Relaxed structures: Im-3m Na(100) on Pm-3m Ba3SnO(100)

8 cells of Na(100) on 5 of Ba3SnO(100), with [011] along [012]; the film is strained by +2.8% and +2.8% in the plane and −3.1% along its normal. The learned potential PET-MAD placed the film on the substrate, for up to three pairs of terminations. DFT then relaxed up to 6 Å on each side of the interface, with the rest of the substrate held and the rest of the film rigid, and the same atoms of each slab alone.

The interface (Ba45Na48O15Sn15), relaxed in r2SCAN+rVV10:
123
Lattice="5.4378 10.8755 0 -10.8755 5.4378 0 0 0 40.32" pbc="T T F"
Ba -0.009 2.716 7.229
Ba -8.161 5.43 7.223
Ba -2.723 5.43 7.223
Ba 2.715 5.43 7.223
Ba -5.446 8.153 7.229
Ba -0.009 8.153 7.229
Ba -2.723 10.868 7.223
Ba 2.715 10.868 7.223
Ba -5.446 13.591 7.229
Ba -0.009 13.591 7.229
O -2.722 2.717 7.402
O -8.16 8.155 7.402
O -2.722 8.155 7.402
O 2.716 8.155 7.402
O -2.722 13.592 7.402
Sn -5.443 5.436 9.768
Sn -0.005 5.436 9.768
Sn -5.443 10.873 9.768
Sn -0.005 10.873 9.768
Sn 5.433 10.873 9.768
Ba -2.724 2.712 9.957
Ba -8.162 8.15 9.957
Ba -2.724 8.15 9.957
Ba 2.713 8.15 9.957
Ba -2.724 13.588 9.957
Ba -5.438 2.719 12.684
O -2.719 2.719 12.684
Ba 0 2.719 12.684
Ba -8.157 5.438 12.684
Ba -2.719 5.438 12.684
Ba 2.719 5.438 12.684
O -8.157 8.157 12.684
Ba -5.438 8.157 12.684
O -2.719 8.157 12.684
Ba 0 8.157 12.684
O 2.719 8.157 12.684
Ba -2.719 10.876 12.684
Ba 2.719 10.876 12.684
Ba -5.438 13.594 12.684
O -2.719 13.594 12.684
Sn 0 0 15.402
Ba -2.719 2.719 15.402
Sn -5.438 5.438 15.402
Sn 0 5.438 15.402
Ba -8.157 8.157 15.402
Ba -2.719 8.157 15.402
Ba 2.719 8.157 15.402
Sn -5.438 10.876 15.402
Sn 0 10.876 15.402
Ba -2.719 13.594 15.402
Ba -5.437 2.738 18.042
Ba -8.173 5.439 18.042
Ba -5.436 8.159 17.996
Ba -2.699 10.878 18.043
Ba 2.721 10.877 17.998
Ba -5.436 13.578 18.04
O -2.738 2.7 18.193
O -8.133 8.137 18.194
O -2.739 8.18 18.195
O 2.743 8.18 18.195
O -2.717 13.597 18.152
Ba -0.003 2.772 18.25
Ba -2.666 5.446 18.25
Ba 2.67 5.435 18.253
Ba 0.008 8.11 18.254
Sn -5.35 5.396 20.517
Sn -10.829 5.526 20.516
Sn -0.041 10.795 20.519
Sn -5.521 10.921 20.518
Ba -2.718 13.599 20.799
Ba -3.001 2.472 20.864
Sn 0.005 5.442 20.939
Ba -7.903 7.872 20.868
Ba -2.969 8.446 20.868
Ba 3.014 8.409 20.87
Na -0.114 2.636 22.789
Na -2.805 5.557 22.783
Na 0.12 8.262 22.782
Na -8.056 10.76 22.794
Na -6.41 5.063 23.391
Na -4.442 11.271 23.386
Na -0.372 11.887 23.386
Na -5.032 15.354 23.393
Na 0.007 5.454 24.785
Na -5.42 8.171 24.77
Na 2.729 10.888 24.759
Na -1.832 9.425 25.345
Na -6.894 12.749 25.345
Na -3.94 3.604 25.356
Na -9 6.947 25.35
Na -2.707 13.608 25.554
Na -1.124 2.663 27.012
Na -2.77 6.606 27.014
Na 1.161 8.243 27.011
Na -8.072 9.761 27.017
Na -6.551 5.468 27.231
Na -4.292 10.877 27.232
Na 0.034 12.022 27.23
Na -5.435 15.21 27.228
Na -4.061 4.098 29.335
Na 0.017 5.457 29.335
Na -9.499 6.817 29.335
Na -5.42 8.176 29.335
Na -1.342 9.536 29.335
Na 2.736 10.895 29.335
Na -6.78 12.255 29.335
Na -2.702 13.614 29.335
Na -1.354 2.724 31.351
Na -6.792 5.443 31.351
Na -2.714 6.802 31.351
Na 1.365 8.162 31.351
Na -8.151 9.521 31.351
Na -4.073 10.88 31.351
Na 0.005 12.24 31.351
Na -5.433 14.959 31.351
Na -4.073 4.087 33.375
Na 0.006 5.447 33.375
Na -9.511 6.806 33.375
Na -5.432 8.165 33.375
Na -1.354 9.525 33.375
Na 2.724 10.884 33.375
Na -6.792 12.244 33.375
Na -2.713 13.603 33.375

The strained slab of Im-3m Na(100) alone (Na48), relaxed in r2SCAN+rVV10:
48
Lattice="5.4378 10.8755 0 -10.8755 5.4378 0 0 0 24" pbc="T T F"
Na -1.327 2.735 6.967
Na -6.775 5.467 6.968
Na -2.693 6.817 6.953
Na 1.387 8.175 6.959
Na -8.132 9.527 6.972
Na -4.048 10.891 6.95
Na 0.031 12.257 6.957
Na -5.405 14.98 6.954
Na -4.053 4.101 9.002
Na 0.03 5.457 9.005
Na -9.494 6.819 9.017
Na -5.411 8.185 9.013
Na -1.33 9.537 9.008
Na 2.752 10.889 9
Na -6.768 12.258 8.998
Na -2.692 13.617 9.005
Na -1.341 2.739 10.993
Na -6.77 5.458 10.991
Na -2.691 6.816 10.988
Na 1.389 8.172 10.996
Na -8.135 9.538 10.993
Na -4.053 10.899 10.994
Na 0.034 12.254 10.987
Na -5.413 14.973 10.996
Na -4.051 4.098 13.01
Na 0.028 5.458 13.01
Na -9.488 6.817 13.01
Na -5.41 8.177 13.01
Na -1.332 9.536 13.01
Na 2.747 10.895 13.01
Na -6.769 12.255 13.01
Na -2.691 13.614 13.01
Na -1.344 2.724 15.026
Na -6.782 5.443 15.026
Na -2.703 6.802 15.026
Na 1.375 8.162 15.026
Na -8.141 9.521 15.026
Na -4.063 10.881 15.026
Na 0.016 12.24 15.026
Na -5.422 14.959 15.026
Na -4.062 4.087 17.05
Na 0.016 5.447 17.05
Na -9.5 6.806 17.05
Na -5.422 8.166 17.05
Na -1.344 9.525 17.05
Na 2.735 10.885 17.05
Na -6.781 12.244 17.05
Na -2.703 13.604 17.05

The interface (Ba45Na48O15Sn15), relaxed in r2SCAN+rVV10:
123
Lattice="5.4378 10.8755 0 -10.8755 5.4378 0 0 0 40.32" pbc="T T F"
Ba -2.728 2.722 6.795
Ba -8.166 8.16 6.795
Ba -2.728 8.16 6.795
Ba 2.71 8.16 6.795
Ba -2.728 13.598 6.795
Sn -0.01 0.01 7.269
Sn -5.448 5.447 7.269
Sn -0.01 5.447 7.269
Sn -5.448 10.885 7.269
Sn -0.01 10.885 7.269
O -2.735 2.726 9.535
O -8.173 8.164 9.535
O -2.735 8.164 9.535
O 2.702 8.164 9.535
O -2.735 13.602 9.535
Ba -5.439 2.728 9.688
Ba -0.001 2.728 9.688
Ba -8.165 5.444 9.688
Ba -2.727 5.444 9.688
Ba 2.711 5.444 9.688
Ba -5.439 8.166 9.688
Ba -0.001 8.166 9.688
Ba -2.727 10.882 9.688
Ba 2.711 10.882 9.688
Ba -5.439 13.604 9.688
Sn 0 0 12.393
Ba -2.719 2.719 12.393
Sn -5.438 5.438 12.393
Sn 0 5.438 12.393
Ba -8.157 8.157 12.393
Ba -2.719 8.157 12.393
Ba 2.719 8.157 12.393
Sn -5.438 10.876 12.393
Sn 0 10.876 12.393
Ba -2.719 13.594 12.393
Ba -5.438 2.719 15.111
O -2.719 2.719 15.111
Ba 0 2.719 15.111
Ba -8.157 5.438 15.111
Ba -2.719 5.438 15.111
Ba 2.719 5.438 15.111
O -8.157 8.157 15.111
Ba -5.438 8.157 15.111
O -2.719 8.157 15.111
Ba 0 8.157 15.111
O 2.719 8.157 15.111
Ba -2.719 10.876 15.111
Ba 2.719 10.876 15.111
Ba -5.438 13.594 15.111
O -2.719 13.594 15.111
Ba -2.7 2.708 17.773
Ba -2.705 8.142 17.819
Ba -8.182 8.153 17.824
Ba 2.711 8.166 17.827
Ba -2.711 13.599 17.819
Sn -5.435 5.437 17.906
Sn 0.004 5.434 17.917
Sn -5.44 10.875 17.907
Sn 0 10.874 17.911
Sn 5.437 10.872 17.916
O -2.713 2.713 20.298
Ba -8.154 5.436 20.475
O 2.716 8.114 20.492
O -8.116 8.15 20.486
Ba -5.393 8.15 20.486
O -2.718 8.191 20.48
Ba -0.001 8.153 20.483
Ba -8.16 10.825 20.521
Ba -2.716 10.918 20.501
Ba -5.484 13.599 20.506
O -2.754 13.592 20.48
Ba 0.053 13.559 20.545
Ba -0.05 2.748 20.599
Ba -2.753 5.381 20.558
Ba 2.75 10.928 20.582
Na 2.626 7.905 23.043
Na -2.657 8.405 23.022
Na -2.95 13.669 23.019
Na -7.852 8.042 23.056
Na 0.041 0.411 23.763
Na -5.426 4.912 23.762
Na -0.516 5.47 23.772
Na 0.421 10.88 23.751
Na -5.437 10.883 24.382
Na -2.708 2.671 25.066
Na 1.44 3.824 25.745
Na -8.142 5.428 25.792
Na -3.939 6.966 25.768
Na -0.04 8.178 25.778
Na 3.773 9.428 25.8
Na -1.533 12.45 25.806
Na 2.748 6.607 27.577
Na -6.68 8.242 27.623
Na -2.826 9.684 27.624
Na -4.312 13.53 27.592
Na -0.153 1.327 27.698
Na -5.313 4.101 27.689
Na -1.381 5.308 27.669
Na 1.278 11.02 27.71
Na -2.759 2.721 29.859
Na 1.32 4.081 29.859
Na -8.196 5.44 29.859
Na -4.118 6.8 29.859
Na -0.04 8.159 29.859
Na 4.039 9.518 29.859
Na -5.477 10.878 29.859
Na -1.399 12.237 29.859
Na -0.052 1.347 31.874
Na -5.489 4.066 31.874
Na -1.411 5.425 31.874
Na 2.667 6.785 31.874
Na -6.849 8.144 31.874
Na -2.77 9.504 31.874
Na 1.308 10.863 31.874
Na -4.13 13.582 31.874
Na -2.77 2.711 33.898
Na 1.308 4.07 33.898
Na -8.208 5.429 33.898
Na -4.13 6.789 33.898
Na -0.051 8.148 33.898
Na 4.027 9.508 33.898
Na -5.489 10.867 33.898
Na -1.411 12.226 33.898
